Relaxed structures from a DFT study of an O vacancy in amorphous Ga-Zn oxide (Ga:Zn = 5:1)

They can include metastable forms and reference structures, such as a clean host or a free molecule. Learned potentials proposed many of the starting structures, and made any amorphous part.

A periodic cell (Ga60O101Zn12, charge +2), relaxed in HSE06:
173
Lattice="12.8269 0 0 0 12.8269 0 0 0 12.8269" pbc="T T T"
O 8.76 0.772 0
Ga 6.507 4.346 0.016
O 5.416 5.776 0.024
O 5.241 8.204 0.066
O 8.215 5.086 0.19
Ga 5.091 12.567 0.17
Ga 1.517 4.033 0.33
O 2.443 8.944 0.425
Ga 8.337 8.889 0.42
O 6.79 2.658 0.628
O 10.132 8.716 0.685
Ga 4.15 9.501 0.758
O 3.537 0.594 0.888
O 12.344 6.434 0.94
Ga 1.888 12.419 0.911
O 11.17 1.362 0.974
O 12.526 9.316 1.081
Ga 0.104 1.997 1.211
O 12.587 3.826 1.25
Ga 3.59 2.401 1.339
O 2.18 5.549 1.357
Ga 5.985 6.98 1.379
Ga 10.959 10.303 1.375
O 6.157 12.583 1.633
O 9.194 11.046 1.664
Ga 1.348 9.513 1.795
O 1.944 2.885 1.93
O 7.397 8.145 1.855
Ga 8.692 4.942 1.978
O 0.727 0.485 2.083
Zn 7.025 1.385 2.084
Ga 11.459 4.968 2.073
Ga 0.858 6.55 2.146
O 2.144 11.122 2.207
O 4.574 3.683 2.35
O 9.955 3.627 2.424
O 10.007 6.168 2.367
O 4.768 9.662 2.429
Ga 10.292 1.817 2.503
O 6.976 5.234 2.481
Ga 3.564 5.279 2.502
O 4.69 6.693 2.65
O 1.547 8.032 3.011
Zn 5.608 11.301 2.984
O 8.787 0.847 3.057
O 11.59 10.963 3.086
Ga 8.786 11.789 3.257
O 12.491 5.831 3.45
Ga 12.525 12.515 3.416
Ga 6.003 4.072 3.517
Ga 7.708 8.923 3.531
O 11.526 1.201 3.744
O 6.925 2.525 3.657
Zn 4.685 8.327 3.771
O 7.332 10.743 3.753
Zn 2.63 12.432 3.824
Zn 1.872 3.209 3.89
Ga 10.591 7.064 3.894
O 9.476 8.608 3.936
O 2.86 5.006 4.211
O 11.899 8.355 4.248
O 4.336 11.804 4.313
O 2.877 1.62 4.367
O 0.086 3.465 4.541
Ga 10.815 9.892 4.533
Ga 8.235 1.811 4.738
Ga 0.786 7.886 4.722
O 6.493 8.169 4.656
O 0.911 12.148 4.75
O 9.646 11.347 4.843
O 5.514 4.797 5.175
O 3.641 7.701 5.244
O 10.558 5.767 5.251
Ga 11.786 2.283 5.353
O 9.916 2.505 5.372
Ga 12.409 5.102 5.363
Ga 3.892 5.872 5.467
O 7.888 0.322 5.71
O 1.415 9.226 5.85
O 0.726 6.485 5.921
Ga 4.879 11.778 6.01
Ga 3.464 1.682 6.056
Ga 8.244 11.273 6.139
O 7.545 2.941 6.31
Ga 7.093 7.991 6.371
O 11.265 9.898 6.397
O 4.926 0.725 6.536
O 12.082 0.851 6.515
O 7.734 6.217 6.534
Ga 3.161 8.953 6.537
Ga 0.809 12.707 6.482
Ga 6.765 4.62 6.575
O 8.453 9.242 6.576
O 6.482 11.142 6.701
O 12.007 3.909 6.842
Ga 9.621 5.9 6.88
Zn 6.714 1.159 7.026
O 4.036 10.456 6.973
O 2.25 0.728 7.119
Ga 9.321 2.881 7.061
Ga 0.135 9.775 7.052
Zn 10.557 0.048 7.229
O 3.179 3.023 7.312
O 4.114 5.887 7.302
Ga 10.045 8.887 7.45
O 5.767 8.375 7.608
O 10.459 7.193 7.715
O 0.754 11.349 7.716
O 9.252 11.639 7.706
Zn 1.128 7.106 7.798
O 9.232 4.433 7.895
O 2.885 8.056 8.118
O 9.786 1.567 8.228
O 5.98 4.18 8.217
Ga 4.082 4.302 8.181
Ga 5.805 10.23 8.177
O 0.055 8.632 8.447
Ga 12.717 4.116 8.506
Ga 4.538 7.41 8.613
Ga 2.38 1.718 8.697
O 1.092 5.51 8.801
O 6.97 0.89 8.861
O 0.897 2.736 9.296
O 10.17 9.444 9.258
O 7.311 9.969 9.275
Ga 8.908 10.794 9.33
O 4.894 11.393 9.369
Ga 8.653 0.852 9.49
Ga 1.22 11.435 9.557
Zn 5.341 0.395 9.715
O 11.44 4.41 9.746
O 1.518 0.378 9.823
O 3.928 1.756 9.769
Ga 6.535 4.914 9.818
Zn 9.588 3.916 9.897
O 3.425 4.408 9.906
O 5.383 6.352 9.925
Ga 11.89 9.194 9.888
O 12.335 11.002 10.124
O 8.233 5.299 10.234
O 4.897 8.759 10.324
O 2.268 10.16 10.324
Ga 1.988 5.511 10.386
O 9.055 12.176 10.505
Ga 4.04 10.385 10.601
O 8.688 2.242 10.744
Ga 0.467 1.63 10.75
Zn 6.839 9.109 10.911
Ga 4.189 3.094 10.985
O 11.596 0.911 11.069
O 6.009 3.633 11.105
O 2.824 6.981 11.089
O 12.587 8.315 11.308
Ga 11.734 4.877 11.509
Ga 4.64 7.084 11.523
Zn 1.688 8.609 11.469
O 5.879 0.67 11.634
O 0.788 4.914 11.655
Ga 8.858 6.227 11.681
Ga 12.092 12.006 11.656
O 10.669 6.415 11.771
O 7.878 7.74 11.854
Ga 7.351 1.719 11.959
O 10.521 3.625 12.063
Ga 10.311 1.831 12.157
O 7.753 10.367 12.307
O 0.956 12.051 12.28
O 0.962 2.228 12.393
O 4.371 10.968 12.393
Ga 8.941 11.759 12.548
O 3.429 3.4 12.601
O 10.767 11.302 12.608
Ga 11.602 7.812 12.815

A periodic cell (Ga60O101Zn12), relaxed in r2SCAN:
173
Lattice="12.8269 0 0 0 12.8269 0 0 0 12.8269" pbc="T T T"
O 5.373 6.052 0.114
O 8.103 5.136 0.244
O 2.449 8.683 0.244
Ga 5.06 12.749 0.237
Ga 1.528 4.059 0.316
Ga 8.454 9.182 0.531
Ga 6.322 4.566 0.624
O 10.291 8.801 0.646
O 6.705 2.756 0.727
Ga 3.84 9.802 0.782
O 12.824 10.304 0.84
Ga 1.242 11.72 0.814
O 11.254 1.022 0.961
O 12.515 4.826 1.001
O 12.771 7.607 1.106
O 3.743 0.699 1.328
Ga 5.769 7.583 1.322
Ga 10.992 10.423 1.317
Ga 0.205 1.768 1.431
O 2.207 5.533 1.363
Ga 3.563 2.476 1.476
O 6.338 12.483 1.526
Ga 1.192 8.991 1.58
O 7.441 8.263 1.837
O 2.426 10.729 1.796
O 9.19 10.739 1.826
O 1.805 2.907 1.988
Ga 8.7 4.794 1.953
Zn 7.085 1.355 2.052
Ga 0.628 6.231 2.091
O 0.869 0.148 2.183
O 4.567 3.838 2.337
O 4.922 9.516 2.275
Ga 11.371 4.353 2.402
O 10.107 5.887 2.414
Ga 10.412 1.581 2.501
O 9.659 3.336 2.55
O 6.954 4.979 2.501
Ga 3.581 5.48 2.537
O 4.759 6.83 2.672
O 12.09 2.671 2.82
Zn 5.645 11.264 2.858
O 8.78 0.757 3.038
O 1.591 7.761 3.023
O 11.678 10.639 3.143
Ga 8.769 11.736 3.291
Ga 12.617 12.158 3.542
Zn 2.784 12.804 3.473
O 12.444 5.524 3.561
Ga 7.707 8.91 3.57
O 6.824 2.338 3.748
Ga 5.962 3.933 3.658
Zn 4.594 8.433 3.818
O 7.284 10.738 3.835
O 11.318 0.565 3.874
Ga 10.602 6.838 3.92
Zn 1.855 3.373 3.969
O 9.414 8.365 4.026
O 4.319 11.825 4.13
O 2.903 5.098 4.244
O 11.894 8.136 4.207
O 2.982 1.812 4.333
Ga 10.753 9.657 4.515
Ga 0.809 7.737 4.691
O 6.412 8.213 4.651
O 1.163 12.148 4.737
Ga 8.358 1.933 4.762
O 9.64 11.158 4.826
Ga 11.913 2.001 4.949
O 0.337 3.343 5.159
O 10.139 2.583 5.309
O 5.527 4.766 5.286
O 3.635 7.729 5.29
O 10.559 5.729 5.449
Ga 3.949 5.899 5.546
Ga 12.379 4.998 5.612
O 8.26 0.391 5.801
O 1.342 9.16 5.796
Ga 4.874 11.841 5.847
O 0.709 6.414 6.002
Ga 3.487 1.737 6.065
Ga 8.249 11.195 6.127
O 7.688 2.996 6.255
O 5.019 0.796 6.379
O 12.084 0.796 6.42
Ga 6.966 8.034 6.375
O 11.171 9.619 6.378
O 7.665 6.307 6.55
Ga 3.103 9.041 6.508
Ga 0.834 12.687 6.463
O 8.347 9.252 6.636
Ga 6.922 4.601 6.661
O 6.46 11.249 6.662
Zn 10.257 0.263 6.828
Zn 6.836 1.238 6.941
O 3.982 10.569 6.851
Ga 9.564 6.232 7.024
Ga 0.053 9.687 6.998
O 2.256 0.772 7.116
Ga 10.02 3.221 7.061
O 11.766 4.062 7.243
O 3.224 3.052 7.364
O 4.048 5.95 7.396
Ga 9.934 8.583 7.412
O 5.654 8.485 7.594
O 0.745 11.257 7.647
O 9.304 11.634 7.623
Zn 1.199 7.075 7.813
O 9.166 4.617 7.872
O 9.876 1.726 8.141
O 2.808 8.176 8.11
Ga 4.166 4.326 8.216
Ga 5.749 10.342 8.158
O 6.05 4.246 8.3
O 12.752 8.525 8.398
Ga 2.351 1.757 8.725
Ga 4.464 7.542 8.693
O 7.001 0.926 8.796
Ga 12.643 4.097 8.861
O 1.019 5.506 8.852
O 10.051 9.321 9.188
Ga 8.88 10.819 9.183
O 7.228 10.094 9.322
O 4.793 11.521 9.303
Ga 8.706 1.067 9.399
O 0.944 2.765 9.526
Ga 1.131 11.446 9.481
O 1.454 0.374 9.745
Zn 5.397 0.469 9.72
O 3.896 1.747 9.805
Zn 9.478 4.093 9.83
Ga 11.79 9.219 9.803
O 3.506 4.415 9.949
Ga 6.504 4.99 9.963
O 5.408 6.478 9.977
O 11.357 4.253 10.142
O 12.223 11.019 10.053
O 4.813 8.902 10.198
O 8.212 5.505 10.276
O 9.061 12.274 10.331
Ga 2.03 5.471 10.371
O 2.172 10.248 10.379
Ga 3.976 10.523 10.584
O 8.632 2.459 10.653
Ga 0.494 1.503 10.948
O 2.846 7.038 10.859
O 11.465 1.02 10.97
Ga 4.22 3.061 11.046
Zn 6.769 9.22 11.002
O 6.002 3.673 11.206
O 12.505 8.357 11.22
Zn 1.638 8.55 11.312
Ga 4.588 7.215 11.528
Ga 11.819 12.08 11.51
O 0.843 4.971 11.644
O 5.818 0.87 11.652
Ga 8.755 6.324 11.831
Ga 7.225 2.114 11.887
O 8.003 7.967 11.937
Ga 11.725 4.691 11.958
O 10.623 6.285 11.979
O 0.681 12.544 12.137
Ga 8.761 11.972 12.206
Ga 10.326 1.808 12.284
O 7.677 10.527 12.312
O 4.246 11.192 12.345
O 10.523 11.384 12.527
O 0.638 2.429 12.556
O 3.347 3.332 12.632
Ga 11.513 7.734 12.646
O 8.656 0.921 12.715
O 10.483 3.542 12.66
O 5.161 8.565 12.693

A periodic cell (Ga60O101Zn12), relaxed in HSE06:
173
Lattice="12.8269 0 0 0 12.8269 0 0 0 12.8269" pbc="T T T"
O 5.395 6.049 0.094
O 8.13 5.149 0.233
O 2.443 8.695 0.241
Ga 5.071 12.746 0.217
Ga 1.511 4.06 0.324
Ga 8.459 9.19 0.529
Ga 6.357 4.561 0.557
O 10.296 8.81 0.624
O 6.73 2.755 0.708
Ga 3.842 9.796 0.781
Ga 1.246 11.722 0.847
O 12.822 10.311 0.868
O 11.272 1.025 0.997
O 12.499 4.823 0.998
O 12.775 7.609 1.094
O 3.746 0.721 1.245
Ga 5.777 7.562 1.304
Ga 10.988 10.419 1.322
O 2.188 5.521 1.381
Ga 0.22 1.771 1.464
Ga 3.554 2.478 1.453
O 6.32 12.498 1.533
Ga 1.195 8.993 1.579
O 7.434 8.268 1.824
O 2.423 10.711 1.801
O 9.19 10.714 1.836
Ga 8.7 4.798 1.948
O 1.807 2.9 1.999
Zn 7.081 1.362 2.056
Ga 0.619 6.24 2.089
O 0.868 0.143 2.217
O 4.916 9.524 2.273
O 4.545 3.817 2.356
Ga 11.375 4.361 2.413
O 10.097 5.882 2.438
Ga 10.413 1.59 2.522
O 9.673 3.343 2.52
O 6.948 4.968 2.461
Ga 3.579 5.464 2.534
O 4.753 6.82 2.644
O 12.089 2.68 2.834
Zn 5.628 11.27 2.858
O 8.784 0.754 3.032
O 1.569 7.768 3.024
O 11.657 10.655 3.151
Ga 8.757 11.734 3.279
Ga 5.964 3.942 3.634
O 12.441 5.536 3.554
Ga 7.707 8.915 3.554
Ga 12.594 12.164 3.559
Zn 2.735 12.784 3.578
O 6.844 2.359 3.74
Zn 4.616 8.414 3.803
O 7.276 10.735 3.817
O 11.317 0.585 3.892
Ga 10.595 6.844 3.927
Zn 1.864 3.376 3.983
O 9.408 8.366 4.022
O 4.309 11.829 4.143
O 2.911 5.099 4.245
O 11.883 8.143 4.204
O 2.943 1.795 4.384
Ga 10.739 9.659 4.512
O 6.43 8.204 4.644
Ga 0.793 7.747 4.689
Ga 8.349 1.944 4.779
O 9.62 11.154 4.815
O 1.122 12.137 4.775
Ga 11.903 2.021 4.962
O 0.324 3.361 5.154
O 10.126 2.6 5.318
O 5.537 4.781 5.261
O 3.653 7.73 5.285
O 10.568 5.739 5.455
Ga 3.959 5.903 5.534
Ga 12.379 5.01 5.617
O 8.256 0.395 5.795
O 1.345 9.152 5.805
Ga 4.869 11.827 5.854
O 0.701 6.424 5.997
Ga 3.472 1.723 6.103
Ga 8.247 11.19 6.121
O 7.651 2.994 6.254
O 5 0.778 6.384
O 12.07 0.818 6.429
Ga 6.976 8.03 6.368
O 11.177 9.618 6.367
Ga 3.107 9.026 6.505
Ga 0.809 12.705 6.494
O 7.66 6.299 6.555
O 8.351 9.247 6.63
O 6.46 11.234 6.648
Ga 6.903 4.601 6.653
Zn 10.236 0.276 6.821
O 3.985 10.552 6.848
Zn 6.819 1.237 6.93
Ga 9.557 6.228 7.025
Ga 0.054 9.695 6.992
Ga 10.05 3.225 7.077
O 2.234 0.775 7.152
O 11.784 4.058 7.248
O 3.235 3.036 7.396
O 4.057 5.942 7.378
Ga 9.939 8.588 7.404
O 5.67 8.484 7.592
O 9.312 11.623 7.601
O 0.723 11.266 7.66
Zn 1.192 7.072 7.813
O 9.18 4.615 7.867
O 9.866 1.728 8.139
O 2.822 8.154 8.101
Ga 4.16 4.336 8.219
Ga 5.763 10.34 8.155
O 6.042 4.253 8.301
O 12.75 8.531 8.386
Ga 4.481 7.544 8.684
O 6.995 0.874 8.77
Ga 2.354 1.759 8.758
Ga 12.65 4.097 8.871
O 1.02 5.508 8.863
O 10.064 9.33 9.175
Ga 8.889 10.821 9.162
O 7.244 10.093 9.309
O 4.807 11.505 9.303
Ga 8.684 1.071 9.384
O 0.934 2.753 9.539
Ga 1.14 11.447 9.487
Zn 5.396 0.465 9.724
O 1.466 0.37 9.776
O 3.895 1.753 9.842
Zn 9.471 4.092 9.841
Ga 11.797 9.22 9.794
O 3.489 4.421 9.943
Ga 6.501 4.992 9.961
O 5.394 6.47 9.967
O 11.354 4.281 10.128
O 12.243 11.009 10.073
O 4.827 8.893 10.2
O 8.204 5.514 10.274
O 9.072 12.276 10.304
Ga 2.023 5.478 10.383
O 2.189 10.246 10.361
O 8.555 2.477 10.593
Ga 3.989 10.512 10.584
O 2.842 7.033 10.879
O 11.49 0.999 10.994
Ga 0.505 1.496 10.971
Zn 6.793 9.224 10.989
Ga 4.208 3.093 11.052
O 5.983 3.706 11.229
O 12.505 8.358 11.211
Zn 1.642 8.559 11.311
Ga 4.587 7.216 11.52
Ga 11.851 12.062 11.531
O 5.868 0.839 11.64
O 0.834 4.958 11.645
Ga 8.765 6.337 11.817
Ga 7.246 2.094 11.883
Ga 11.718 4.694 11.948
O 8.013 7.974 11.934
O 10.628 6.292 11.976
Ga 8.784 11.973 12.168
O 0.699 12.532 12.164
Ga 10.378 1.78 12.319
O 7.702 10.534 12.301
O 4.264 11.177 12.341
O 10.535 11.403 12.542
O 0.641 2.417 12.579
O 3.329 3.361 12.63
O 10.476 3.526 12.6
Ga 11.519 7.739 12.638
O 8.696 0.922 12.671
O 5.146 8.55 12.698

A periodic cell (Ga60O101Zn12), relaxed in r2SCAN:
173
Lattice="12.8269 0 0 0 12.8269 0 0 0 12.8269" pbc="T T T"
O 5.358 6.072 0.13
O 8.087 5.135 0.249
Ga 5.05 12.78 0.226
Ga 1.537 4.054 0.312
O 2.415 8.799 0.311
Ga 8.431 9.024 0.432
Ga 6.3 4.581 0.644
O 6.687 2.77 0.745
O 10.252 8.826 0.775
Ga 3.842 9.887 0.803
Ga 1.268 11.752 0.785
O 11.208 1.035 0.916
O 12.515 4.819 1.003
O 0.058 10.316 0.951
O 12.729 7.574 1.123
O 3.767 0.737 1.347
Ga 5.714 7.624 1.34
Ga 11.015 10.49 1.314
Ga 0.164 1.772 1.397
O 2.202 5.548 1.362
Ga 3.562 2.506 1.484
O 6.351 12.5 1.486
Ga 1.122 8.923 1.611
O 9.304 11.223 1.664
O 7.445 8.225 1.812
O 2.596 11.004 1.788
O 1.796 2.921 1.977
Ga 8.685 4.814 1.962
O 0.802 0.161 2.139
Zn 7.06 1.373 2.079
Ga 0.61 6.19 2.097
O 4.565 3.869 2.333
O 4.939 9.49 2.268
Ga 11.346 4.346 2.385
O 10.101 5.903 2.405
Ga 10.385 1.588 2.471
O 9.644 3.354 2.542
O 6.946 4.996 2.514
Ga 3.562 5.491 2.555
O 4.742 6.838 2.697
O 12.065 2.665 2.794
Zn 5.706 11.252 2.816
O 1.578 7.748 3.037
O 8.757 0.831 3.112
O 11.634 10.636 3.162
Ga 8.832 11.801 3.325
Zn 2.87 12.702 3.305
Ga 7.724 8.885 3.548
Ga 12.61 12.158 3.519
O 12.42 5.518 3.564
Ga 5.952 3.946 3.668
O 7.366 10.712 3.69
O 11.294 0.556 3.845
O 6.787 2.343 3.779
Zn 4.605 8.445 3.845
Ga 10.621 6.831 3.919
Zn 1.866 3.32 3.97
O 9.432 8.37 4.003
O 4.402 11.801 4.113
O 11.902 8.135 4.235
O 3.006 1.76 4.286
O 2.889 5.085 4.257
Ga 10.758 9.65 4.552
Ga 0.81 7.723 4.717
O 6.43 8.235 4.652
O 1.172 12.112 4.69
Ga 8.347 1.93 4.783
Ga 11.897 1.979 4.932
O 9.639 11.155 4.862
O 0.327 3.32 5.137
O 10.141 2.579 5.324
O 5.526 4.787 5.292
O 3.635 7.729 5.301
O 10.568 5.733 5.457
Ga 12.383 4.978 5.613
Ga 3.937 5.895 5.554
O 1.344 9.14 5.819
Ga 4.911 11.837 5.837
O 8.278 0.394 5.852
Ga 3.505 1.712 6.024
O 0.717 6.392 6.014
Ga 8.3 11.213 6.208
O 7.684 2.998 6.265
O 5.041 0.786 6.391
O 12.098 0.767 6.397
Ga 6.995 8.044 6.375
O 11.176 9.615 6.414
Ga 0.862 12.665 6.409
O 7.679 6.311 6.548
Ga 3.108 9.047 6.519
Ga 6.923 4.608 6.659
O 8.377 9.254 6.653
O 6.492 11.227 6.651
O 4.009 10.566 6.838
Zn 10.291 0.273 6.895
Zn 6.851 1.251 6.983
Ga 9.577 6.231 7.034
Ga 0.06 9.685 7.025
O 2.263 0.771 7.081
Ga 10.039 3.212 7.071
O 11.785 4.056 7.248
O 3.23 3.049 7.32
O 4.042 5.947 7.405
Ga 9.94 8.582 7.464
O 5.681 8.483 7.593
O 0.805 11.25 7.619
O 9.331 11.653 7.71
Zn 1.211 7.08 7.821
O 9.18 4.61 7.867
O 2.823 8.18 8.122
O 9.887 1.74 8.191
Ga 4.157 4.311 8.21
Ga 5.774 10.342 8.157
O 6.043 4.246 8.291
O 12.764 8.527 8.434
Ga 2.358 1.762 8.687
Ga 4.487 7.538 8.678
O 7.034 0.943 8.839
Ga 12.659 4.11 8.866
O 1.033 5.521 8.871
O 10.053 9.32 9.236
O 7.245 10.111 9.333
Ga 8.906 10.844 9.294
O 4.806 11.528 9.285
Ga 8.743 1.014 9.462
O 0.956 2.768 9.508
Ga 1.162 11.458 9.456
O 1.484 0.385 9.732
Zn 5.404 0.477 9.71
O 3.913 1.771 9.756
Zn 9.493 4.044 9.808
Ga 11.8 9.248 9.828
O 3.514 4.42 9.953
Ga 6.493 4.979 9.955
O 5.407 6.478 9.98
O 12.237 11.054 9.97
O 11.365 4.279 10.139
O 8.217 5.448 10.248
O 4.823 8.906 10.181
Ga 2.048 5.484 10.387
O 2.181 10.257 10.384
O 9.082 12.272 10.454
Ga 3.989 10.529 10.566
O 8.692 2.425 10.723
O 11.465 1.061 10.938
Ga 0.506 1.509 10.93
O 2.829 7.055 10.932
Ga 4.237 3.044 11.042
Zn 6.749 9.241 10.994
O 6.013 3.674 11.205
O 12.484 8.441 11.297
Zn 1.637 8.583 11.353
Ga 11.796 12.115 11.42
Ga 4.596 7.217 11.531
O 5.762 0.935 11.647
O 0.847 4.975 11.648
Ga 8.762 6.252 11.795
O 8.003 7.899 11.841
Ga 7.224 2.101 11.918
Ga 11.736 4.706 11.955
O 10.622 6.31 11.985
O 0.66 12.528 12.099
Ga 10.272 1.841 12.236
O 4.289 11.213 12.311
O 7.72 10.464 12.354
O 10.613 11.24 12.411
O 0.646 2.428 12.539
Ga 8.834 11.914 12.533
O 3.353 3.338 12.623
O 10.49 3.567 12.659
Ga 11.46 7.772 12.682
O 5.138 8.588 12.684
O 8.638 0.922 12.78

A periodic cell (Ga60O101Zn12), relaxed in HSE06:
173
Lattice="12.8269 0 0 0 12.8269 0 0 0 12.8269" pbc="T T T"
O 5.375 6.075 0.117
O 8.105 5.154 0.249
Ga 5.054 12.782 0.223
Ga 1.523 4.049 0.316
O 2.394 8.847 0.321
Ga 8.432 9.024 0.427
Ga 6.327 4.588 0.609
O 6.707 2.779 0.731
O 10.254 8.835 0.76
Ga 3.84 9.903 0.812
Ga 1.269 11.753 0.806
O 11.209 1.048 0.935
O 12.499 4.81 1.001
O 0.063 10.319 0.999
O 12.721 7.556 1.107
O 3.789 0.765 1.33
Ga 5.708 7.622 1.33
Ga 11.012 10.492 1.322
Ga 0.164 1.774 1.413
O 2.186 5.536 1.375
Ga 3.557 2.52 1.471
O 6.343 12.512 1.491
Ga 1.097 8.898 1.607
O 9.305 11.227 1.659
O 7.436 8.234 1.801
O 2.636 11.065 1.784
O 1.795 2.918 1.979
Ga 8.686 4.819 1.962
O 0.784 0.16 2.148
Zn 7.058 1.381 2.083
Ga 0.597 6.181 2.095
O 4.551 3.864 2.346
O 4.935 9.493 2.267
Ga 11.346 4.35 2.397
O 10.094 5.899 2.429
Ga 10.387 1.596 2.487
O 9.653 3.361 2.522
O 6.944 4.989 2.492
Ga 3.557 5.484 2.555
O 4.733 6.834 2.678
O 12.063 2.672 2.8
Zn 5.71 11.25 2.816
O 1.55 7.746 3.035
O 8.76 0.833 3.118
O 11.609 10.654 3.171
Ga 8.83 11.803 3.316
Zn 2.888 12.692 3.301
Ga 7.727 8.883 3.538
Ga 12.6 12.164 3.53
O 12.415 5.524 3.561
Ga 5.953 3.952 3.652
O 7.374 10.704 3.672
O 6.8 2.361 3.774
Zn 4.63 8.43 3.841
O 11.298 0.572 3.855
Ga 10.617 6.833 3.93
Zn 1.872 3.312 3.98
O 9.432 8.371 3.998
O 4.415 11.802 4.121
O 11.894 8.141 4.23
O 2.987 1.743 4.312
O 2.895 5.084 4.257
Ga 10.747 9.654 4.551
Ga 0.794 7.725 4.717
O 6.45 8.224 4.651
O 1.146 12.097 4.709
Ga 8.339 1.933 4.795
Ga 11.888 1.988 4.946
O 9.623 11.153 4.856
O 0.313 3.33 5.128
O 10.131 2.586 5.336
O 5.531 4.798 5.272
O 3.648 7.729 5.299
O 10.576 5.739 5.465
Ga 3.942 5.896 5.545
Ga 12.382 4.981 5.618
O 1.346 9.126 5.829
Ga 4.91 11.826 5.842
O 8.274 0.396 5.853
Ga 3.493 1.693 6.042
O 0.709 6.395 6.009
Ga 8.3 11.21 6.206
O 7.656 2.998 6.264
O 5.027 0.77 6.397
O 12.091 0.775 6.401
Ga 7.007 8.037 6.374
O 11.182 9.61 6.405
Ga 0.849 12.67 6.418
Ga 3.112 9.034 6.518
O 7.677 6.3 6.556
O 8.382 9.249 6.647
O 6.494 11.216 6.64
Ga 6.904 4.607 6.651
O 4.018 10.548 6.833
Zn 10.278 0.281 6.894
Zn 6.839 1.25 6.982
Ga 9.573 6.223 7.039
Ga 0.062 9.69 7.02
O 2.244 0.772 7.102
Ga 10.06 3.211 7.086
O 3.239 3.031 7.337
O 11.8 4.048 7.251
O 4.044 5.939 7.39
Ga 9.944 8.585 7.458
O 5.698 8.479 7.595
O 0.793 11.253 7.625
O 9.34 11.64 7.696
Zn 1.206 7.076 7.819
O 9.197 4.605 7.869
O 2.838 8.16 8.115
O 9.879 1.738 8.194
Ga 4.146 4.315 8.208
Ga 5.788 10.34 8.152
O 6.031 4.255 8.288
O 12.764 8.53 8.424
Ga 2.356 1.761 8.704
Ga 4.502 7.537 8.67
O 7.031 0.915 8.83
Ga 12.664 4.113 8.873
O 1.031 5.526 8.884
O 10.065 9.324 9.227
O 7.262 10.108 9.317
Ga 8.917 10.845 9.281
O 4.824 11.514 9.287
Ga 8.73 1.012 9.461
O 0.946 2.759 9.511
Ga 1.171 11.46 9.457
O 1.485 0.384 9.749
Zn 5.4 0.477 9.718
O 3.904 1.773 9.781
Zn 9.489 4.04 9.819
Ga 11.807 9.248 9.819
O 3.498 4.427 9.945
Ga 6.484 4.978 9.952
O 5.39 6.471 9.975
O 12.254 11.046 9.978
O 11.364 4.3 10.128
O 8.205 5.447 10.25
O 4.838 8.899 10.187
Ga 2.042 5.493 10.4
O 2.201 10.26 10.368
O 9.091 12.268 10.439
Ga 4.006 10.523 10.568
O 8.654 2.426 10.699
Ga 0.508 1.507 10.939
O 11.477 1.048 10.955
Ga 4.224 3.067 11.042
O 2.821 7.053 10.962
Zn 6.774 9.241 10.974
O 5.995 3.69 11.212
O 12.482 8.451 11.294
Zn 1.643 8.601 11.356
Ga 11.818 12.104 11.425
Ga 4.593 7.22 11.527
O 5.784 0.923 11.647
O 0.841 4.963 11.651
Ga 8.765 6.257 11.782
O 8.011 7.902 11.836
Ga 7.234 2.088 11.918
Ga 11.729 4.708 11.947
O 10.622 6.315 11.976
O 0.672 12.511 12.11
Ga 10.293 1.824 12.252
O 7.739 10.462 12.344
O 4.307 11.209 12.307
O 10.63 11.251 12.422
Ga 8.851 11.909 12.522
O 0.649 2.415 12.55
O 3.338 3.353 12.62
O 10.48 3.56 12.611
Ga 11.455 7.776 12.67
O 5.105 8.58 12.693
O 8.659 0.913 12.754
